Relaxed surfaces of Lu2SiO5 (C2/c)

Miller indices refer to the conventional cell with roughly a = 14.3 Å, b = 6.6 Å, c = 10.3 Å, beta = 122.2°. A slab's termination, or an adsorbate's site, needn't be the most stable one. Unless it was free, the lattice is the bulk crystal's, which may come from another functional.

A (111) slab (24 Lu, 60 O and 12 Si atoms), relaxed in r2SCAN+rVV10:
96
Lattice="7.8459 0 0 2.142 11.9259 0 0 0 30.52" pbc="T T F"
O 7.942 9.883 8.094
O 7.277 7.349 9
Si 7.094 8.953 9.124
Lu 9.46 10.821 9.406
O 4.204 2.945 9.476
O 5.441 9.111 9.497
O 3.718 11.832 9.616
O 4.478 5.603 9.717
Lu 3.839 7.556 9.943
O 6.499 0.67 10.109
Lu 2.754 1.575 10.108
Si 4.858 4.149 10.318
Lu 7.781 6.026 10.497
O 7.821 9.536 10.483
O 6.516 4.125 10.579
O 2.804 9.465 10.746
O 1.909 6.897 10.769
O 4.029 0.245 11.107
Lu 4.694 10.503 11.053
Si 5.63 0.431 11.428
O 4.17 4.05 11.842
O 1.642 1.925 11.914
O 4.443 7.208 11.973
Lu 8.98 8.89 12.045
Lu 7.57 3.034 12.186
O 7.168 7.229 12.152
O 8.682 4.848 12.285
O 8.443 11.145 12.286
Lu 2.816 5.69 12.389
O 5.796 1.678 12.497
Si 5.738 7.752 12.779
O 5.683 9.362 12.775
O 4.024 11.431 13.154
Si 1.807 1.11 13.348
O 1.708 7.157 13.729
Lu 4.69 3.111 13.781
O 6.677 3.956 13.932
O 0.402 1.516 14.108
O 3.078 1.652 14.183
Lu 7.664 5.854 14.177
O 9.252 9.652 14.16
O 3.564 4.957 14.336
O 5.853 7.175 14.284
Lu 8.699 11.88 14.28
Lu 5.05 10.149 14.717
Si 2.034 8.326 14.842
O 3.608 8.485 15.143
O 6.875 11.17 15.174
O 5.711 1.81 15.346
O 1.133 4.495 15.377
Si 2.707 4.654 15.678
Lu 7.536 2.831 15.803
Lu 3.887 1.1 16.24
O 6.734 5.805 16.236
O 9.023 8.023 16.184
Lu 4.922 7.126 16.343
O 9.509 11.328 16.337
O 3.335 3.328 16.36
O 4.339 11.464 16.412
O 5.909 9.024 16.588
Lu 7.897 9.869 16.739
O 3.032 5.823 16.791
Si 2.933 11.87 17.172
O 0.716 1.549 17.366
O 6.903 3.618 17.745
Si 6.849 5.228 17.741
O 6.79 11.302 18.023
Lu 1.924 7.29 18.131
O 4.143 1.835 18.234
O 3.904 8.132 18.235
Lu 5.017 9.946 18.334
O 5.419 5.751 18.368
Lu 3.606 4.09 18.475
O 8.144 5.772 18.547
O 3.099 11.055 18.606
O 8.417 8.929 18.678
Si 4.815 0.623 19.092
O 6.416 0.809 19.413
Lu 7.892 2.477 19.467
O 1.937 3.515 19.774
O 2.831 6.083 19.751
O 6.07 8.855 19.941
O 4.765 3.444 20.037
Lu 4.806 6.953 20.023
Si 7.728 8.831 20.202
O 3.945 0.384 20.411
Lu 9.833 11.405 20.412
Lu 8.747 5.424 20.577
O 8.109 7.377 20.803
O 1.023 1.148 20.904
O 7.145 3.869 21.023
O 8.382 10.035 21.044
Lu 3.127 2.159 21.114
Si 5.493 4.027 21.396
O 5.31 5.631 21.52
O 4.644 3.097 22.426

A (31-2) slab (24 Lu, 60 O and 12 Si atoms), relaxed in r2SCAN+rVV10:
96
Lattice="9.3619 0 0 -2.1988 11.9933 0 0 0 25.5674" pbc="T T F"
O 1.966 3.841 7.513
O 0.753 11.614 7.466
O 8.633 2.773 7.76
Lu 3.735 4.753 7.811
Lu 1.377 9.621 8.002
O -0.523 8.589 8.131
O 3.399 10.138 8.087
Si 0.54 3.709 8.269
O -0.159 5.194 8.302
O 5.161 3.513 8.366
Lu 7.176 4.205 8.628
Si 2.475 0.089 8.909
O 5.986 8.43 9.069
O 0.88 0.199 9.153
O 4.287 6.252 9.19
O 5.783 11.042 9.153
O 6.085 0.537 9.327
Lu -1.804 9.846 9.332
Si 4.165 10.897 9.259
Lu 8.335 1.198 9.428
Lu -0.198 6.992 9.514
O 6.968 6.068 9.623
O 3.137 1.312 9.742
Si 5.682 7.05 9.747
O 1.755 8.043 9.697
O 0.725 3.159 9.765
O 0.575 10.667 9.758
Lu 5.072 2.123 10.234
O 7.113 3.02 10.272
O 3.727 10.215 10.705
O -0.881 8.498 10.91
Lu 2.916 6.712 10.965
Lu 1.659 2.098 11.259
O 0.93 5.918 11.273
O 5.258 7.267 11.331
Lu 1.615 9.71 11.337
O 8.869 1.28 11.511
O 3.58 3.217 11.589
O 6.865 10.016 12.124
O 6.004 1.438 12.174
Lu 7.613 2.985 12.376
O 2.754 8.247 12.413
Si -1.24 8.985 12.418
Lu 4.779 9.244 12.355
O 8.064 5.134 12.576
Si 0.333 5.215 12.619
O 2.109 11.427 12.635
O 0.798 3.637 12.724
O 3.585 5.575 12.843
Si 4.05 3.997 12.948
O 0.076 9.778 12.932
O 5.681 4.078 12.991
Si 5.623 0.227 13.149
O 1.629 0.965 13.154
Lu 6.132 6.227 13.191
Lu 6.767 11.961 13.213
O 7.74 7.774 13.394
O 4.681 11.19 13.443
O 0.803 5.994 13.978
O 4.876 7.932 14.057
O 8.487 1.945 14.236
Lu 0.569 11.495 14.23
O 3.453 3.294 14.295
Lu 2.724 7.114 14.308
Lu 1.467 2.5 14.602
O 5.264 0.714 14.657
O -1.543 10.99 14.862
O 6.631 6.191 15.296
Lu -0.689 7.088 15.334
Si 8.063 2.162 15.821
O 3.658 6.053 15.802
O 1.246 7.9 15.825
O 1.609 10.538 15.809
O 2.628 1.169 15.871
O 6.777 3.144 15.945
Lu 4.581 2.22 16.053
Lu 5.41 8.014 16.14
O 7.66 8.675 16.24
Lu 3.988 11.359 16.236
Si 7.382 10.308 16.308
O 0.096 2.96 16.378
O 3.503 9.013 16.414
O 5.763 10.164 16.414
O 7.759 0.781 16.499
Si 1.908 9.123 16.658
Lu 6.569 5.007 16.939
O -0.778 5.699 17.202
O 4.542 4.018 17.265
Si 3.843 5.503 17.299
O 4.907 0.623 17.437
O -1.215 11.067 17.48
Lu 0.807 11.584 17.566
Lu 0.648 4.459 17.757
O 5.112 6.439 17.807
O 2.417 5.371 18.054
O 1.431 9.592 18.102

A (31-2) slab (40 Lu, 100 O and 20 Si atoms), relaxed in r2SCAN+rVV10:
160
Lattice="9.3619 0 0 -2.1988 11.9933 0 0 0 32.7598" pbc="T T F"
O 1.948 3.766 7.536
O 0.847 11.636 7.471
O 8.594 2.738 7.767
Lu 3.724 4.664 7.846
Lu 1.404 9.614 7.973
O -0.491 8.559 8.051
O 3.429 10.113 8.062
Si 0.523 3.636 8.29
O -0.158 5.13 8.349
O 5.163 3.446 8.414
Lu 7.169 4.161 8.686
Si 2.48 0.064 8.898
O 6.025 8.373 8.944
O 0.869 0.139 9.017
O 4.294 6.226 9.149
Lu -1.801 9.825 9.236
O 5.776 11.001 9.188
O 6.088 0.516 9.333
Si 4.157 10.878 9.251
Lu 8.36 1.161 9.436
Lu -0.205 6.983 9.457
O 6.962 6.042 9.659
Si 5.681 7.043 9.699
O 1.748 8.029 9.663
O 0.545 10.622 9.721
O 3.115 1.235 9.827
O 0.699 3.028 9.767
Lu 5.067 2.074 10.266
O 7.114 2.959 10.322
O 3.672 10.203 10.684
O -0.871 8.507 10.848
Lu 2.909 6.721 10.895
O 0.937 5.855 11.201
Lu 1.667 2.084 11.346
O 5.223 7.328 11.267
Lu 1.569 9.714 11.338
O 3.541 3.328 11.435
O 8.885 1.241 11.525
O 6.8 10.037 12.005
O 5.898 1.45 12.316
Si -1.289 9.052 12.314
Lu 4.735 9.29 12.339
Lu 7.596 2.946 12.415
O 2.717 8.226 12.374
O 8.063 5.146 12.591
Si 0.329 5.185 12.553
O 0.732 3.601 12.727
Si 4.065 4.018 12.811
O 5.686 4.11 12.822
O 3.626 5.605 12.817
O -0.038 9.926 12.846
O 2.152 11.303 12.75
Lu 6.107 6.248 13.118
O 1.674 0.978 13.247
Lu 6.861 11.936 13.193
Si 5.629 0.172 13.262
O 7.662 7.852 13.294
O 4.751 11.22 13.417
O 0.86 5.96 13.888
O 4.83 7.942 14.047
O 3.477 3.273 14.121
Lu 2.75 7.096 14.217
O 8.451 1.798 14.255
Lu 0.606 11.522 14.336
O 5.157 0.537 14.8
Lu 1.393 2.751 14.763
O -1.497 10.901 14.904
Lu -0.671 7.061 15.067
O 6.603 6.213 15.209
O 1.167 8.274 15.209
O 6.601 3.065 15.647
O 2.521 1.261 15.827
Si 7.936 2.164 15.77
Lu 4.508 2.366 15.871
O 3.64 6.414 16.104
Lu 5.31 7.935 16.143
O -0.207 3.072 16.348
Si 7.342 10.197 16.256
O 2.137 4.189 16.412
O 7.753 8.607 16.389
O 3.368 9.127 16.389
O 5.724 10.127 16.371
O 1.339 10.647 16.371
Si 1.75 9.058 16.504
Lu 3.782 11.319 16.617
O 7.651 0.847 16.656
Lu 6.783 4.895 16.889
O -0.592 6 16.933
Si 3.355 5.097 16.99
O 4.69 4.196 17.113
O 4.688 1.049 17.551
O -1.437 10.981 17.55
Lu 2.6 0.2 17.692
O 1.228 8.353 17.856
Lu 0.536 4.51 17.997
O 6.134 6.725 17.96
Lu -0.876 7.733 18.424
Lu 8.541 0.165 18.543
O 2.84 5.464 18.505
O 7.814 3.988 18.638
O 4.262 11.312 18.713
O 1.069 1.302 18.872
O 4.341 8.035 19.342
O 0.255 6.284 19.513
Si 5.662 7.089 19.498
O 1.431 11.402 19.466
Lu 5.184 1.013 19.642
Lu 2.231 7.318 19.566
O 7.665 1.656 19.943
O 5.605 3.151 19.938
Si 7.226 3.244 19.948
O -0.232 9.329 19.914
O 1.197 3.66 20.032
O 6.94 7.952 20.01
Si 1.6 2.076 20.207
O 3.228 2.115 20.169
Lu 3.695 4.316 20.345
O 5.393 5.812 20.444
Lu 4.357 9.965 20.421
Si 1.019 10.202 20.445
O 6.375 11.028 20.385
O 2.293 9.218 20.755
O 2.406 6.02 21.235
O 7.75 3.933 21.325
Lu 0.263 5.177 21.414
Lu 7.523 9.541 21.422
O 3.869 11.927 21.493
O 0.992 1.406 21.559
Lu 8.382 0.541 21.865
O 0.601 10.748 21.912
O 5.421 9.052 22.076
O 4.177 4.302 22.438
Lu 6.224 5.187 22.494
O 8.176 6.026 22.933
O 1.231 4.233 22.993
O -0.815 8.633 23.039
Si 5.61 0.218 23.06
O 4.329 1.219 23.101
O -2.017 11.225 23.097
Lu 2.134 0.279 23.303
Lu 2.931 6.101 23.324
O 5.203 6.745 23.427
Si 4.935 8.376 23.509
Lu 1.531 9.43 23.524
O 6.997 1.035 23.61
O 3.316 8.253 23.572
O 1.06 7.122 23.743
O 3.068 10.882 23.816
Si -0.551 7.197 23.862
Lu 4.123 3.1 24.074
O 6.128 3.815 24.346
O 2.087 2.132 24.411
Si 1.406 3.625 24.47
O 5.664 9.141 24.698
O 0.221 10.696 24.709
Lu -1.674 9.641 24.787
Lu 7.567 2.597 24.914
O 2.697 4.524 24.993
O -0.019 3.496 25.224
O -1.117 7.619 25.288
